Relaxed structures from a DFT study of interstitial H near the interface of amorphous Al2O3 on amorphous InGaZn4O7

They can include metastable forms and reference structures, such as a clean host or a free molecule. Learned potentials proposed many of the starting structures, and made any amorphous part.

A periodic cell (Al52Ga11HIn11O155Zn44, charge -1), relaxed in HSE06:
274
Lattice="11 0 0 0 11 0 0 0 25.5228" pbc="T T T"
Al 3.621 1.352 0.017
Zn 3.567 4.405 0.045
Zn 0.562 1.346 0.195
O 5.528 3.907 0.173
O 8.562 7.751 0.157
Al 10.684 4.592 0.343
Zn 5.075 8.628 0.348
Zn 2.213 6.99 0.393
Ga 6.644 0.488 0.5
Zn 10.508 7.912 0.462
O 7.009 9.724 0.553
In 7.557 5.808 0.668
O 3.193 8.847 0.774
Zn 8.63 2.265 1.44
O 2.983 5.613 1.432
O 5.982 7.199 1.387
O 3.962 1.856 1.68
O 10.445 1.542 1.833
O 6.854 1.34 2.112
O 7.788 3.929 2.09
O 10.867 4.475 2.13
O 0.866 7.594 2.12
In 7.737 8.428 2.086
In 5.728 3.184 2.261
Zn 4.453 6.525 2.373
O 8.567 6.539 2.518
Zn 1.363 5.699 2.607
Zn 2.368 8.907 2.634
Zn 10.759 10.867 2.801
O 9.536 9.348 2.889
O 1.697 10.698 2.949
Ga 3.052 0.965 3.042
Zn 0.35 2.777 3.156
O 4.901 4.877 3.292
In 8.975 4.817 3.635
Zn 10.513 7.733 3.608
O 3.79 7.904 3.629
O 6.928 9.556 3.594
Zn 6.274 0.617 3.849
O 2.194 2.459 3.791
O 4.378 0.025 3.87
O 5.496 2.541 4.381
Zn 5.276 8.934 4.449
O 2.012 5.438 4.457
Ga 8.616 9.984 4.534
In 3.489 3.842 4.639
O 10.232 3.336 4.711
O 10.256 0.13 4.763
Zn 5.782 5.74 4.799
O 10.045 6.219 4.949
O 0.932 8.379 4.902
Zn 2.606 7.313 5.106
O 7.648 0.384 5.312
O 7.601 5.029 5.278
Zn 0.917 10.297 5.399
O 6.338 7.372 5.583
O 8.966 8.531 5.592
Zn 4.231 0.487 5.765
Zn 9.421 1.576 5.83
In 0.443 4.789 5.75
Ga 8.108 6.839 5.92
O 4.702 4.651 6.084
In 6.431 3.243 6.184
O 5.068 9.762 6.187
O 2.389 0.252 6.267
In 10.709 7.873 6.642
O 1.874 3.579 6.739
O 3.263 7.738 6.867
Zn 6.624 10.805 6.889
O 8.129 2.39 7.05
O 5.347 1.464 7.109
Zn 1.514 1.688 7.129
Zn 5.341 8.172 7.261
O 0.642 6.139 7.387
O 0.692 9.503 7.409
Zn 2.748 9.568 7.48
O 10.669 1.452 7.581
O 8.901 6.97 7.653
Zn 4.815 5.214 7.939
O 6.279 3.997 8.256
Zn 2.38 6.748 8.257
O 6.728 9.605 8.399
Zn 9.538 2.716 8.472
Ga 2.085 3.885 8.598
O 5.671 6.819 8.568
Zn 10.95 10.793 8.63
Zn 4.149 1.181 8.676
Zn 6.856 2.212 8.737
O 2.488 2.123 9.024
Zn 10.34 5.689 8.991
O 3.761 10.292 8.972
O 3.299 5.139 9.129
In 8.219 8.37 9.12
Zn 7.266 5.271 9.348
O 8.986 4.324 9.353
O 0.661 4.31 9.577
O 9.445 9.986 9.612
O 2.322 7.743 9.844
O 5.611 1.34 10.004
O 8.377 1.842 9.956
Zn 5.594 10.182 10.064
O 10.444 7.175 10.236
O 0.996 10.898 10.287
O 7.543 6.925 10.439
Zn 5.506 7.304 10.419
Ga 8.429 0.19 10.677
In 2.755 9.616 10.762
In 1.785 1.653 11.031
Ga 1.082 7.193 11.054
Ga 8.794 3.467 11.159
O 6.915 3.897 11.249
Zn 3.544 5.169 11.237
O 7.145 10.058 11.227
O 4.661 8.832 11.268
Zn 10.601 9.745 11.348
Ga 5.628 2.518 11.407
O 10.548 2.535 11.444
Zn 0.49 4.309 11.539
Zn 9.021 6.88 11.742
O 4.091 3.4 11.75
O 3.266 0.367 11.86
O 9.669 5.01 11.902
O 5.063 6.163 11.975
O 1.15 8.76 12.033
O 1.77 5.786 12.109
O 9.434 0.101 12.236
H 1.795 3.005 12.196
Zn 6.602 5.235 12.73
O 9.409 8.523 12.697
Ga 9.993 1.685 12.991
O 8.411 2.597 13.05
Zn 4.777 7.839 13.01
Zn 7.837 9.646 13.018
O 5.686 1.529 13.09
Al 4.071 0.612 13.391
O 8.02 6.189 13.713
Zn 0.047 8.546 13.708
Zn 4.251 3.404 13.769
Zn 9.692 5.245 13.844
O 3.044 7.579 13.912
O 0.277 1.19 14.135
Al 2.045 6.122 14.065
O 6.34 8.336 14.133
Ga 7.025 2.365 14.197
Zn 1.551 2.741 14.244
O 3.235 1.782 14.308
O 6.151 4.047 14.313
O 2.74 4.505 14.306
O 0.287 6.691 14.319
O 4.223 10.062 14.33
O 10.745 3.812 14.442
O 7.239 10.634 14.628
O 1.246 9.654 14.806
Al 2.876 8.985 14.943
Al 7.571 7.336 14.99
Al 5.782 9.783 15.236
Al 0.391 0.06 15.444
O 7.767 1.873 15.842
O 8.976 7.948 15.882
Al 8.115 0.175 16.02
Al 5.901 4.764 16.035
O 4.396 5.736 16.039
O 9.752 10.517 15.955
O 1.907 6.076 16.099
Al 0.274 6.739 16.122
O 4.635 3.29 16.214
Al 10.826 3.877 16.163
Al 3.069 4.427 16.167
O 1.549 3.315 16.309
O 6.886 6.37 16.287
O 5.357 0.202 16.561
O 10.114 5.503 16.629
O 3.183 8.507 16.598
O 6.246 8.895 16.708
O 0.977 0.631 16.909
O 7.403 4.165 16.958
Al 9.758 9.043 16.961
Al 4.871 1.815 17.122
O 0.344 8.25 17.072
O 9.888 2.928 17.234
Al 3.474 6.509 17.4
Al 1.659 2.038 17.535
Al 7.991 2.586 17.532
Al 8.487 5.445 17.5
O 7.744 10.922 17.749
Al 6.397 7.477 17.81
Al 1.934 8.709 17.828
O 3.313 1.559 17.965
O 3.108 4.742 17.968
Al 6.058 10.239 17.969
O 6.203 2.337 18.244
O 4.989 6.613 18.462
O 7.747 6.622 18.614
O 2.409 7.247 18.631
O 9.546 9.459 18.683
O 2.16 10.102 18.841
O 1.106 2.944 18.944
O 8.829 1.885 19.045
Al 10.206 3.101 19.087
O 9.132 4.578 19.068
O 6.016 8.842 19.108
Al 8.941 0.133 19.239
O 5.074 0.126 19.327
Al 3.32 0.365 19.267
Al 2.525 4.201 19.509
Al 5.738 3.105 19.735
O 3.944 3.104 20.133
O 6.437 4.698 20.066
O 1.139 5.311 20.07
Al 8.182 5.633 20.143
Al 5.185 5.945 20.075
Al 10.024 8.506 20.07
O 0.746 8.43 20.195
O 10.682 0.275 20.291
Al 2.032 6.981 20.337
O 9.364 6.99 20.465
Al 1.173 10.169 20.451
O 3.57 5.581 20.646
Al 5.057 8.646 20.575
O 7.768 10.835 20.569
Al 6.106 0.342 20.837
O 2.462 0.416 20.821
O 10.516 3.058 20.936
O 3.33 8.338 20.984
O 5.907 2.06 21.157
O 5.856 7.158 21.199
Al 0.563 4.384 21.423
O 9.514 9.191 21.642
Al 10.741 1.46 21.672
O 5.313 9.996 21.661
Al 4.271 2.623 21.862
O 2.174 3.783 22.045
O 8.373 5.555 22.018
O 1.841 6.645 22.142
Al 9.036 7.304 22.182
Al 8.418 10.502 22.232
O 0.945 10.091 22.395
O 9.24 1.147 22.539
Al 3.279 5.337 22.509
Al 2.345 0.33 22.612
O 3.96 1.153 22.8
O 4.711 4.076 22.83
Al 2.99 8.064 22.752
O 1.065 1.644 22.929
O 6.851 0.32 23.018
O 10.78 4.825 22.968
O 7.64 7.934 23.004
Al 5.982 7.213 23.078
O 4.218 6.818 23.168
Al 8.948 4.6 23.346
O 10.442 7.497 23.268
O 7.555 3.383 23.406
Al 10.621 9.307 23.386
Al 5.079 10.563 23.383
O 3.27 9.836 23.48
Al 7.901 1.664 23.562
Al 0.824 6.365 23.66
Al 1.642 3.284 23.772
O 8.975 9.948 23.893
Al 6.043 4.22 24.003
O 2.273 5.099 24.091
O 5.758 8.862 24.076
O 6.55 5.876 24.203
O 1.945 7.865 24.221
Al 7.706 8.887 24.544
O 3.015 2.754 24.766
Al 2.12 9.568 24.995
O 5.049 0.406 25.081
O 0.395 3.175 25.105
O 9.072 4.742 25.128
O 0.301 9.524 25.098
O 8.013 1.477 25.285
O 2.173 0.333 25.428
O 0.338 6.161 25.428

A periodic cell (Al52Ga11HIn11O155Zn44, charge -1), relaxed in HSE06:
274
Lattice="11 0 0 0 11 0 0 0 25.5228" pbc="T T T"
Al 3.634 1.353 0.018
Zn 3.581 4.402 0.034
Zn 0.577 1.352 0.202
O 5.535 3.904 0.161
O 8.57 7.763 0.163
Al 10.701 4.596 0.322
Zn 2.245 6.984 0.36
Zn 10.525 7.91 0.437
Zn 5.094 8.632 0.364
Ga 6.655 0.499 0.495
O 7.011 9.73 0.568
In 7.583 5.828 0.665
O 3.204 8.842 0.761
Zn 8.639 2.286 1.416
O 3.005 5.622 1.421
O 6.016 7.209 1.412
O 3.981 1.869 1.671
O 10.454 1.559 1.833
O 6.891 1.361 2.095
O 7.799 3.976 2.052
O 10.885 4.489 2.103
O 0.875 7.613 2.096
In 7.763 8.459 2.11
In 5.744 3.205 2.261
Zn 4.469 6.534 2.383
O 8.646 6.583 2.529
Zn 1.371 5.716 2.575
Zn 2.38 8.917 2.625
Zn 10.769 10.903 2.832
O 9.552 9.376 2.949
Ga 3.078 0.971 3.031
O 1.713 10.711 2.956
Zn 0.36 2.808 3.155
O 4.892 4.886 3.299
In 8.97 4.834 3.629
Zn 10.527 7.734 3.568
O 3.805 7.922 3.628
O 6.971 9.584 3.637
O 4.431 0.024 3.818
O 2.211 2.47 3.77
Zn 6.34 0.654 3.856
O 5.596 2.554 4.34
O 1.97 5.484 4.444
Zn 5.303 8.944 4.458
In 3.446 3.883 4.629
Ga 8.65 10.016 4.599
O 10.25 3.417 4.682
O 10.288 0.169 4.802
Zn 5.777 5.728 4.838
O 0.948 8.406 4.876
O 9.996 6.308 5.001
Zn 2.629 7.326 5.107
O 7.604 5.035 5.257
O 7.687 0.424 5.369
Zn 0.961 10.331 5.383
O 6.371 7.383 5.565
Zn 4.289 0.515 5.689
O 8.963 8.615 5.75
In 0.411 4.849 5.759
Ga 8.145 6.86 5.902
Zn 9.474 1.557 5.968
O 4.646 4.659 6.064
O 2.448 0.272 6.196
In 6.478 3.216 6.179
O 5.069 9.753 6.209
In 10.76 7.944 6.613
O 1.839 3.623 6.697
O 3.254 7.726 6.88
Zn 6.638 10.832 6.938
O 5.384 1.473 6.966
Zn 1.624 1.695 7.121
O 8.273 2.521 7.128
Zn 5.451 8.186 7.282
O 0.565 6.194 7.442
O 0.782 9.527 7.429
Zn 2.908 9.619 7.374
O 10.785 1.465 7.619
O 8.749 6.897 7.718
Zn 4.68 5.165 7.944
O 6.271 4.105 8.123
Zn 2.309 6.902 8.324
O 6.86 9.573 8.398
Zn 4.325 1.246 8.607
Zn 9.845 2.851 8.624
Ga 2.013 3.882 8.559
O 5.602 6.773 8.551
Zn 0.155 10.842 8.699
Zn 7.193 2.55 8.826
Zn 7.317 5.656 8.832
O 2.639 2.19 8.945
Zn 10.187 5.711 8.947
O 3.919 10.313 8.876
O 3.112 5.226 9.113
In 8.456 8.501 9.221
O 0.4 4.064 9.394
O 8.741 4.421 9.372
O 9.627 10.145 9.705
O 5.934 1.45 9.759
O 2.177 7.905 9.935
Zn 5.774 10.284 10.013
O 8.761 2.033 10.152
O 10.274 7.139 10.248
O 1.326 0.088 10.322
O 7.543 7.088 10.425
Zn 5.579 7.268 10.418
In 3.01 9.685 10.696
Ga 8.674 0.337 10.813
Ga 0.909 7.31 11.096
In 2.287 1.788 11.195
Ga 8.415 3.631 11.179
Zn 3.443 5.188 11.209
O 4.875 8.846 11.23
Ga 5.366 2.265 11.336
O 7.259 10.344 11.278
O 4.134 0.624 11.36
O 6.585 3.75 11.356
Zn 0.374 4.393 11.383
O 3.787 3.306 11.478
Zn 0.114 10.274 11.564
Zn 8.844 6.891 11.847
O 9.576 4.923 11.872
O 1.648 5.796 12
O 4.947 6.143 11.95
O 0.561 2.622 12.096
O 0.59 8.633 12.245
O 9.72 0.286 12.324
H 2.666 10.059 12.479
Zn 6.356 5.113 12.772
O 8.404 2.571 12.939
Zn 4.731 7.831 12.988
Zn 7.545 9.679 13.021
Al 4.029 0.362 13.13
O 5.555 1.596 13.212
Ga 10.118 1.927 13.17
O 8.845 8.276 13.342
O 2.837 1.578 13.445
O 7.873 5.974 13.668
Zn 9.627 5.204 13.835
O 2.976 7.53 13.844
Zn 4.178 3.106 13.893
Zn 10.688 8.469 13.921
Al 1.989 6.063 14.027
O 6.252 8.368 14.132
Ga 7.035 2.32 14.158
Zn 1.443 2.702 14.174
O 2.64 4.396 14.201
O 0.221 6.539 14.327
O 10.477 3.663 14.447
O 6.11 3.962 14.407
O 4.176 10.058 14.356
O 0.125 1.214 14.479
O 7.129 10.712 14.639
Al 7.75 7.419 14.75
Al 2.786 8.95 14.872
O 1.121 9.562 14.88
Al 5.726 9.778 15.289
Al 0.302 10.954 15.595
O 7.78 1.873 15.813
O 4.104 2.813 15.875
Al 6.117 4.977 15.914
O 9.183 7.687 15.929
Al 8.069 0.151 16.038
O 4.428 5.46 16.025
O 1.949 6.023 16.047
O 9.647 10.359 16.005
Al 2.992 4.269 16.097
O 6.854 6.562 16.103
Al 0.261 6.666 16.14
Al 10.721 3.711 16.157
O 1.432 3.197 16.27
O 3.211 8.471 16.511
O 5.258 0.122 16.622
O 10.223 5.357 16.704
O 6.476 8.996 16.719
O 7.474 4.247 16.919
Al 9.771 8.906 17.02
O 0.878 0.497 17.086
Al 4.718 1.739 17.074
O 0.385 8.16 17.151
O 9.805 2.828 17.299
Al 3.492 6.35 17.351
Al 7.916 2.567 17.513
Al 1.581 1.96 17.568
Al 8.641 5.405 17.571
Al 6.436 7.484 17.709
O 7.704 0.081 17.792
Al 2.014 8.641 17.796
O 3.087 4.608 17.912
O 3.234 1.509 18.03
Al 6.074 10.263 18.012
O 6.056 2.457 18.084
O 5.042 6.537 18.343
O 7.775 6.613 18.534
O 2.483 7.17 18.597
O 9.474 9.448 18.688
O 1.048 2.929 18.943
O 2.254 9.995 18.864
Al 10.149 3.073 19.137
O 9.17 4.602 19.133
O 5.928 8.812 19.056
Al 8.915 0.17 19.249
O 8.699 1.946 19.153
Al 3.348 0.307 19.293
O 5.114 0.164 19.368
Al 2.489 4.143 19.474
Al 5.702 3.111 19.673
O 6.436 4.699 20.023
Al 5.19 5.954 20.007
O 3.926 3.105 20.126
O 1.149 5.29 20.055
Al 8.144 5.651 20.146
Al 10.012 8.521 20.072
O 0.736 8.394 20.171
O 10.679 0.265 20.262
Al 2.057 6.95 20.307
Al 1.188 10.129 20.426
O 9.293 7.03 20.456
O 3.586 5.592 20.613
Al 5.047 8.646 20.568
O 7.763 10.793 20.577
O 2.445 0.401 20.807
Al 6.126 0.36 20.903
O 10.52 3.038 20.968
O 3.323 8.336 20.972
O 5.926 2.096 21.114
O 5.866 7.151 21.159
Al 0.569 4.375 21.417
Al 10.76 1.43 21.671
O 9.544 9.198 21.66
O 5.314 9.977 21.668
Al 4.295 2.633 21.843
O 2.181 3.782 22.037
O 8.37 5.561 22.018
O 1.849 6.635 22.123
Al 9.031 7.305 22.185
Al 8.423 10.489 22.233
O 0.95 10.083 22.373
O 9.252 1.127 22.533
Al 3.292 5.338 22.483
Al 2.355 0.323 22.591
Al 2.986 8.063 22.733
O 3.979 1.148 22.759
O 4.724 4.083 22.817
O 1.084 1.63 22.926
O 6.84 0.347 22.97
O 10.788 4.835 22.954
O 7.635 7.948 22.993
O 4.226 6.828 23.142
Al 5.986 7.215 23.06
Al 8.962 4.601 23.333
O 10.442 7.492 23.265
O 7.567 3.39 23.396
Al 10.62 9.307 23.37
Al 5.072 10.557 23.382
Al 7.912 1.671 23.541
O 3.27 9.844 23.474
Al 0.833 6.362 23.642
Al 1.661 3.278 23.76
O 8.963 9.949 23.898
Al 6.053 4.229 23.997
O 2.293 5.1 24.078
O 5.765 8.868 24.085
O 6.551 5.889 24.202
O 1.949 7.869 24.201
Al 7.702 8.885 24.55
O 3.032 2.747 24.75
Al 2.125 9.572 24.988
O 5.061 0.412 25.069
O 0.408 3.174 25.087
O 9.088 4.755 25.113
O 0.306 9.53 25.078
O 8.023 1.476 25.261
O 2.186 0.331 25.446
O 0.358 6.163 25.412
